Relaxed structures from a DFT study of Ga on P's site at the perfect screw dislocation in InP (F-43m)

They can include metastable forms and reference structures, such as a clean host or a free molecule. Learned potentials proposed many of the starting structures, and made any amorphous part.

The defect in the perfect supercell (GaIn288P287, net moment 2 μB), relaxed in r2SCAN:
576
Lattice="21.7031 -20.4618 0 21.7031 20.4618 0 0 0 16.707" pbc="T T T"
P 21.71 -17.897 0.005
In 24.12 -17.047 0.003
P 16.883 -14.48 0.006
P 24.116 -14.49 0.001
In 19.295 -13.633 0.003
In 26.528 -13.639 -0.001
P 12.056 -11.081 0.003
P 19.292 -11.077 0.001
In 14.468 -10.229 0.002
In 21.704 -10.227 -0.001
P 14.468 -7.671 0.001
In 9.645 -6.82 0.003
In 16.879 -6.82 -0.001
P 9.646 -4.263 0.002
In 4.826 -3.41 0.004
In 12.058 -3.411 0
P 4.825 -0.853 0.004
P 12.058 -0.853 -0.001
P 33.762 -0.782 0.033
P 41.01 -0.842 0.013
In 0.013 0.008 0.01
In 7.237 -0.001 0.002
In 28.941 0.001 -0.002
In 36.186 0.034 0.018
P 7.236 2.556 0
P 28.939 2.559 0.001
P 36.177 2.587 0.014
In 31.351 3.411 0.001
In 38.591 3.427 0.009
P 24.114 5.969 -0.001
P 31.349 5.97 0.002
In 26.526 6.821 0.001
In 33.76 6.824 0.004
P 26.525 9.379 0.002
In 21.701 10.232 0
In 28.936 10.232 0.003
P 21.701 12.79 0.003
P 28.936 12.789 0.004
In 24.113 13.642 0.004
P 24.118 16.2 0.006
In 19.334 17.062 0.028
P 38.638 -4.254 0.053
In 33.81 -3.323 0.086
In 20.501 -17.047 2.093
P 20.499 -14.489 2.091
P 27.734 -14.492 2.086
In 15.676 -13.633 2.094
In 22.91 -13.638 2.089
P 15.674 -11.077 2.092
P 22.909 -11.081 2.087
P 30.144 -11.082 2.082
In 10.85 -10.229 2.092
In 18.086 -10.227 2.09
In 25.32 -10.229 2.085
P 10.85 -7.672 2.091
P 18.085 -7.67 2.088
P 25.321 -7.671 2.083
P 32.557 -7.671 2.076
In 13.262 -6.82 2.089
In 20.497 -6.819 2.086
In 27.733 -6.82 2.079
In 34.969 -6.819 2.059
P 6.031 -4.263 2.093
P 13.263 -4.263 2.088
P 20.498 -4.262 2.084
P 27.739 -4.261 2.079
P 34.989 -4.26 2.138
In 8.442 -3.41 2.091
In 15.674 -3.41 2.086
In 22.909 -3.408 2.083
In 30.154 -3.409 2.074
In 37.4 -3.403 2.119
P 1.215 -0.85 2.098
P 8.442 -0.853 2.09
P 15.676 -0.853 2.085
P 22.91 -0.851 2.084
P 30.146 -0.85 2.089
P 37.384 -0.845 2.101
In 3.624 0.003 2.094
In 10.853 -0.001 2.088
In 18.087 -0.001 2.084
In 25.321 0.001 2.084
In 32.545 0.037 2.121
In 39.796 0.006 2.099
P 3.622 2.56 2.091
P 10.853 2.556 2.087
P 18.088 2.557 2.083
P 25.321 2.559 2.086
P 32.551 2.588 2.104
P 39.793 2.564 2.096
In 6.032 3.412 2.088
In 13.265 3.408 2.085
In 20.498 3.412 2.084
In 27.733 3.412 2.089
In 34.968 3.426 2.102
P 13.264 5.966 2.083
P 20.498 5.969 2.084
P 27.732 5.969 2.09
P 34.966 5.981 2.097
In 8.442 6.822 2.083
In 15.674 6.822 2.078
In 22.909 6.822 2.087
In 30.143 6.822 2.091
P 15.672 9.382 2.073
P 22.908 9.379 2.088
P 30.142 9.38 2.091
In 10.852 10.232 2.077
In 18.084 10.235 2.084
In 25.319 10.232 2.09
P 18.078 12.793 2.081
P 25.32 12.789 2.092
In 20.493 13.642 2.09
In 27.731 13.642 2.092
P 20.523 16.199 2.115
In 22.928 17.054 2.103
P 21.706 -17.902 4.181
In 24.117 -17.05 4.179
P 16.88 -14.49 4.181
P 24.116 -14.492 4.177
In 19.292 -13.639 4.179
In 26.527 -13.64 4.175
P 12.056 -11.078 4.182
P 19.291 -11.081 4.178
P 26.526 -11.082 4.173
In 14.467 -10.227 4.18
In 21.702 -10.229 4.175
In 28.938 -10.23 4.17
P 14.467 -7.671 4.178
P 21.702 -7.672 4.174
P 28.939 -7.672 4.168
In 9.645 -6.82 4.18
In 16.879 -6.819 4.176
In 24.114 -6.819 4.171
In 31.351 -6.82 4.165
P 9.647 -4.263 4.179
P 16.879 -4.262 4.174
P 24.115 -4.262 4.169
P 31.351 -4.261 4.168
P 38.597 -4.262 4.205
In 4.831 -3.409 4.184
In 12.058 -3.411 4.177
In 19.29 -3.41 4.171
In 26.527 -3.409 4.167
In 33.759 -3.401 4.199
P 4.827 -0.852 4.182
P 12.059 -0.853 4.176
P 19.293 -0.853 4.171
P 26.525 -0.851 4.173
P 33.761 -0.844 4.19
P 41 -0.85 4.187
In 0.005 0.002 4.184
In 7.238 0.001 4.179
In 14.47 -0.001 4.174
In 21.704 0.002 4.172
In 28.936 0.001 4.176
In 36.175 0.005 4.188
P 7.237 2.558 4.177
P 14.471 2.556 4.173
P 21.704 2.559 4.173
P 28.937 2.56 4.179
P 36.173 2.563 4.186
In 9.648 3.411 4.175
In 16.881 3.41 4.17
In 24.115 3.412 4.174
In 31.343 3.426 4.191
In 38.585 3.414 4.183
P 9.647 5.968 4.172
P 16.881 5.968 4.166
P 24.115 5.969 4.176
P 31.346 5.981 4.185
In 12.058 6.821 4.17
In 19.292 6.822 4.172
In 26.526 6.822 4.178
In 33.759 6.828 4.185
P 12.058 9.379 4.166
P 19.29 9.38 4.172
P 26.525 9.379 4.179
In 14.47 10.231 4.163
In 21.702 10.232 4.177
In 28.936 10.231 4.18
P 14.47 12.789 4.153
P 21.701 12.789 4.179
P 28.936 12.789 4.181
In 16.882 13.642 4.176
In 24.113 13.641 4.181
P 24.125 16.198 4.191
In 19.303 17.054 4.193
In 34.968 -6.827 6.243
P 15.677 9.373 6.249
In 20.498 -17.051 6.269
P 20.497 -14.493 6.267
P 27.732 -14.494 6.263
In 15.673 -13.64 6.269
In 22.908 -13.641 6.265
P 15.672 -11.082 6.268
P 22.907 -11.083 6.263
P 30.143 -11.084 6.258
In 10.85 -10.228 6.27
In 18.084 -10.23 6.265
In 25.319 -10.231 6.261
P 10.85 -7.671 6.269
P 18.083 -7.673 6.264
P 25.318 -7.673 6.259
P 32.554 -7.675 6.254
In 13.262 -6.82 6.267
In 20.494 -6.821 6.261
In 27.73 -6.822 6.256
P 6.032 -4.263 6.273
P 13.264 -4.263 6.266
P 20.494 -4.263 6.259
P 27.726 -4.263 6.256
P 34.975 -4.269 6.265
In 8.443 -3.41 6.269
In 15.675 -3.411 6.263
In 22.904 -3.409 6.255
In 30.137 -3.41 6.252
In 37.384 -3.409 6.287
P 1.208 -0.852 6.272
P 8.443 -0.853 6.267
P 15.676 -0.854 6.262
P 22.908 -0.852 6.26
P 30.143 -0.852 6.264
P 37.379 -0.851 6.276
In 3.619 0.001 6.269
In 10.854 -0.001 6.264
In 18.088 -0.002 6.26
In 25.319 0.002 6.262
In 32.552 0.006 6.277
In 39.791 0.001 6.275
P 3.619 2.558 6.267
P 10.853 2.557 6.262
P 18.088 2.555 6.257
P 25.319 2.559 6.264
P 32.553 2.563 6.273
P 39.789 2.559 6.272
In 6.03 3.41 6.265
In 13.265 3.409 6.26
In 20.498 3.412 6.261
In 27.73 3.412 6.267
In 34.966 3.413 6.274
P 13.264 5.966 6.258
P 20.497 5.97 6.261
P 27.73 5.969 6.268
P 34.965 5.97 6.271
In 8.441 6.82 6.261
In 15.676 6.817 6.255
In 22.909 6.821 6.264
In 30.14 6.826 6.274
P 22.908 9.379 6.266
P 30.141 9.382 6.271
In 10.852 10.229 6.255
In 18.087 10.231 6.262
In 25.319 10.231 6.268
P 18.087 12.788 6.265
P 25.319 12.789 6.27
In 20.498 13.641 6.269
In 27.73 13.641 6.269
P 20.503 16.199 6.281
In 22.913 17.052 6.276
P 26.523 -11.085 8.349
In 28.935 -10.234 8.347
P 21.697 -7.675 8.349
P 28.933 -7.676 8.344
In 24.107 -6.822 8.345
In 31.346 -6.825 8.342
P 24.102 -4.265 8.344
P 31.341 -4.266 8.339
In 26.509 -3.409 8.338
In 33.751 -3.412 8.33
P 19.292 -0.853 8.35
P 26.524 -0.852 8.35
In 21.703 0 8.35
P 14.471 2.554 8.348
In 16.883 3.403 8.345
P 9.646 5.965 8.348
P 16.885 5.959 8.339
In 12.058 6.816 8.346
P 12.057 9.373 8.343
In 14.47 10.22 8.337
P 14.473 12.776 8.325
P 21.703 -17.904 8.358
In 24.114 -17.052 8.355
P 16.878 -14.494 8.357
P 24.113 -14.495 8.354
In 19.289 -13.642 8.355
In 26.525 -13.643 8.351
P 12.056 -11.083 8.357
P 19.288 -11.084 8.354
In 14.467 -10.23 8.356
In 21.699 -10.232 8.351
P 14.467 -7.673 8.355
In 9.644 -6.82 8.357
In 16.879 -6.82 8.353
P 9.648 -4.263 8.357
P 16.88 -4.263 8.352
P 38.584 -4.264 8.378
In 4.824 -3.411 8.36
In 12.059 -3.411 8.354
In 19.292 -3.411 8.35
P 4.825 -0.853 8.357
P 12.059 -0.854 8.352
P 33.759 -0.855 8.361
P 40.994 -0.853 8.364
In 0 0 8.36
In 7.236 -0.001 8.354
In 14.47 -0.003 8.35
In 28.936 0.001 8.352
In 36.172 -0.002 8.365
P 7.235 2.556 8.353
P 21.703 2.558 8.35
P 28.936 2.559 8.355
P 36.17 2.556 8.362
In 9.647 3.408 8.35
In 24.114 3.411 8.353
In 31.348 3.409 8.363
In 38.582 3.41 8.36
P 24.113 5.968 8.354
P 31.348 5.968 8.36
In 19.292 6.822 8.35
In 26.524 6.821 8.356
In 33.759 6.821 8.359
P 19.291 9.38 8.352
P 26.524 9.378 8.357
In 21.702 10.232 8.354
In 28.935 10.233 8.359
P 21.701 12.789 8.359
P 28.936 12.79 8.358
In 16.881 13.64 8.354
In 24.113 13.641 8.359
P 24.115 16.199 8.364
In 19.292 17.05 8.367
In 20.496 -17.052 10.446
P 20.494 -14.495 10.444
P 27.73 -14.497 10.439
In 15.673 -13.64 10.445
In 22.905 -13.643 10.441
P 15.672 -11.083 10.444
P 22.903 -11.086 10.439
P 30.139 -11.089 10.434
In 10.85 -10.23 10.445
In 18.084 -10.23 10.442
In 25.313 -10.235 10.436
P 10.851 -7.673 10.445
P 18.084 -7.673 10.441
P 25.308 -7.678 10.434
P 32.55 -7.682 10.428
In 13.262 -6.821 10.443
In 20.495 -6.821 10.439
In 27.717 -6.827 10.428
In 34.967 -6.843 10.411
P 6.03 -4.264 10.447
P 13.264 -4.263 10.442
P 20.496 -4.263 10.439
P 27.702 -4.27 10.425
P 34.971 -4.285 10.392
In 8.441 -3.412 10.444
In 15.675 -3.411 10.44
In 22.907 -3.41 10.438
In 30.105 -3.413 10.408
P 1.208 -0.853 10.447
P 8.441 -0.854 10.443
P 15.676 -0.854 10.439
P 22.909 -0.853 10.438
P 30.142 -0.856 10.44
In 3.619 -0.001 10.445
In 10.852 -0.003 10.44
In 18.087 -0.002 10.438
In 25.32 -0.001 10.44
P 3.618 2.556 10.443
P 10.852 2.553 10.438
P 18.087 2.556 10.437
P 25.32 2.557 10.441
P 39.787 2.557 10.448
In 6.029 3.408 10.441
In 13.264 3.403 10.436
In 20.497 3.411 10.439
In 27.731 3.41 10.444
P 13.264 5.959 10.432
P 20.497 5.968 10.439
P 27.731 5.968 10.444
P 34.964 5.968 10.447
In 8.439 6.815 10.437
In 15.679 6.802 10.428
In 22.908 6.821 10.442
In 30.142 6.821 10.447
P 15.683 9.355 10.416
P 22.907 9.379 10.444
P 30.142 9.379 10.446
In 10.848 10.223 10.431
In 18.084 10.235 10.441
In 25.319 10.231 10.445
P 18.079 12.795 10.45
P 25.319 12.788 10.447
In 20.492 13.642 10.447
In 27.73 13.641 10.446
In 37.377 -3.413 10.472
P 37.376 -0.855 10.454
In 32.558 -0.01 10.455
In 39.788 0 10.453
P 32.556 2.551 10.451
In 34.966 3.409 10.451
P 20.493 16.2 10.458
In 22.907 17.052 10.452
In 33.695 -3.486 12.445
P 21.704 -17.904 12.534
In 24.115 -17.054 12.531
P 16.878 -14.493 12.534
P 24.111 -14.496 12.529
In 19.29 -13.64 12.532
In 26.522 -13.647 12.527
P 12.056 -11.082 12.533
P 19.289 -11.082 12.53
P 26.515 -11.091 12.524
In 14.467 -10.23 12.532
In 21.701 -10.231 12.528
In 28.926 -10.244 12.52
P 14.468 -7.672 12.531
P 21.701 -7.673 12.527
P 28.912 -7.688 12.516
In 9.645 -6.821 12.533
In 16.879 -6.82 12.53
In 24.112 -6.821 12.526
In 31.321 -6.844 12.511
P 9.647 -4.263 12.532
P 16.88 -4.263 12.529
P 24.114 -4.263 12.527
P 31.282 -4.287 12.495
In 4.824 -3.411 12.534
In 12.058 -3.411 12.53
In 19.291 -3.411 12.527
In 26.526 -3.412 12.528
P 4.824 -0.854 12.533
P 12.058 -0.854 12.529
P 19.293 -0.853 12.527
P 26.527 -0.854 12.528
P 33.764 -0.899 12.54
P 40.998 -0.85 12.54
In 0.004 0 12.535
In 7.235 -0.003 12.531
In 14.47 -0.002 12.528
In 21.704 0 12.527
In 28.938 -0.003 12.53
In 36.169 -0.011 12.544
P 7.233 2.554 12.529
P 14.47 2.555 12.526
P 21.703 2.558 12.527
P 28.939 2.556 12.531
P 36.169 2.552 12.538
In 9.645 3.403 12.527
In 16.881 3.407 12.526
In 24.114 3.41 12.529
In 31.35 3.41 12.536
In 38.58 3.41 12.536
P 9.642 5.959 12.525
P 16.88 5.964 12.524
P 24.114 5.968 12.53
P 31.349 5.968 12.534
In 12.055 6.806 12.52
In 19.29 6.821 12.527
In 26.525 6.821 12.532
In 33.759 6.822 12.535
P 12.053 9.361 12.517
P 19.29 9.379 12.528
P 26.525 9.378 12.533
In 14.473 10.188 12.503
In 21.701 10.232 12.531
In 28.936 10.231 12.534
P 14.479 12.736 12.478
P 21.7 12.79 12.535
P 28.936 12.789 12.534
In 24.112 13.64 12.535
In 16.867 13.655 12.539
P 24.116 16.198 12.537
In 19.279 17.052 12.547
P 38.558 -4.246 12.584
In 34.894 -6.888 14.511
In 20.513 -17.033 14.623
P 20.503 -14.479 14.621
P 27.722 -14.505 14.616
In 15.674 -13.638 14.622
In 22.914 -13.634 14.619
P 15.673 -11.081 14.621
P 22.909 -11.078 14.617
P 30.117 -11.11 14.611
In 10.85 -10.23 14.622
In 18.085 -10.229 14.619
In 25.321 -10.229 14.615
P 10.851 -7.672 14.621
P 18.085 -7.672 14.618
P 25.319 -7.671 14.614
P 32.497 -7.735 14.597
In 13.262 -6.82 14.62
In 20.496 -6.82 14.616
In 27.73 -6.821 14.612
P 6.03 -4.263 14.622
P 13.263 -4.263 14.619
P 20.497 -4.262 14.616
P 27.738 -4.263 14.616
Ga 34.981 -4.272 14.618
In 8.441 -3.411 14.621
In 15.675 -3.411 14.617
In 22.908 -3.41 14.615
In 30.154 -3.412 14.618
P 1.208 -0.852 14.625
P 8.441 -0.854 14.62
P 15.675 -0.853 14.616
P 22.91 -0.852 14.615
P 30.147 -0.854 14.618
P 37.417 -0.778 14.64
In 3.618 -0.002 14.622
In 10.853 -0.002 14.618
In 18.087 -0.001 14.615
In 25.322 0 14.616
In 32.561 -0.008 14.617
In 39.827 0.041 14.632
P 3.615 2.554 14.62
P 10.852 2.555 14.616
P 18.087 2.556 14.614
P 25.321 2.558 14.617
P 32.558 2.553 14.621
P 39.805 2.592 14.627
In 6.026 3.402 14.618
In 13.264 3.407 14.614
In 20.498 3.411 14.615
In 27.733 3.41 14.619
In 34.967 3.414 14.624
P 13.263 5.964 14.612
P 20.497 5.969 14.615
P 27.732 5.968 14.62
P 34.966 5.971 14.623
In 8.429 6.799 14.614
In 15.674 6.817 14.613
In 22.908 6.822 14.618
In 30.143 6.822 14.622
P 15.672 9.374 14.609
P 22.907 9.379 14.619
P 30.142 9.379 14.622
In 10.826 10.181 14.605
In 18.082 10.234 14.615
In 25.319 10.231 14.621
P 18.081 12.792 14.619
P 25.319 12.789 14.623
In 20.493 13.643 14.623
In 27.73 13.641 14.622
P 20.5 16.201 14.628
In 22.912 17.052 14.624
In 37.417 -3.321 14.727
P 26.526 -11.08 16.704
In 28.938 -10.227 16.701
P 21.703 -7.67 16.705
P 28.943 -7.667 16.699
In 24.114 -6.819 16.703
In 31.359 -6.814 16.694
P 16.88 -4.262 16.705
P 24.116 -4.261 16.702
P 31.394 -4.25 16.696
In 19.291 -3.41 16.704
In 26.527 -3.41 16.7
P 19.293 -0.853 16.703
P 26.529 -0.852 16.704
In 14.47 -0.001 16.704
In 21.704 0.001 16.703
P 14.47 2.556 16.703
P 21.704 2.559 16.703
In 9.647 3.407 16.705
In 16.881 3.409 16.702
In 24.115 3.411 16.705
P 9.646 5.964 16.703
P 16.881 5.966 16.701
In 12.059 6.816 16.702
In 19.291 6.823 16.703
P 12.056 9.374 16.697
P 19.289 9.38 16.703
In 14.464 10.242 16.691
P 14.444 12.807 16.654
In 16.863 13.65 16.698
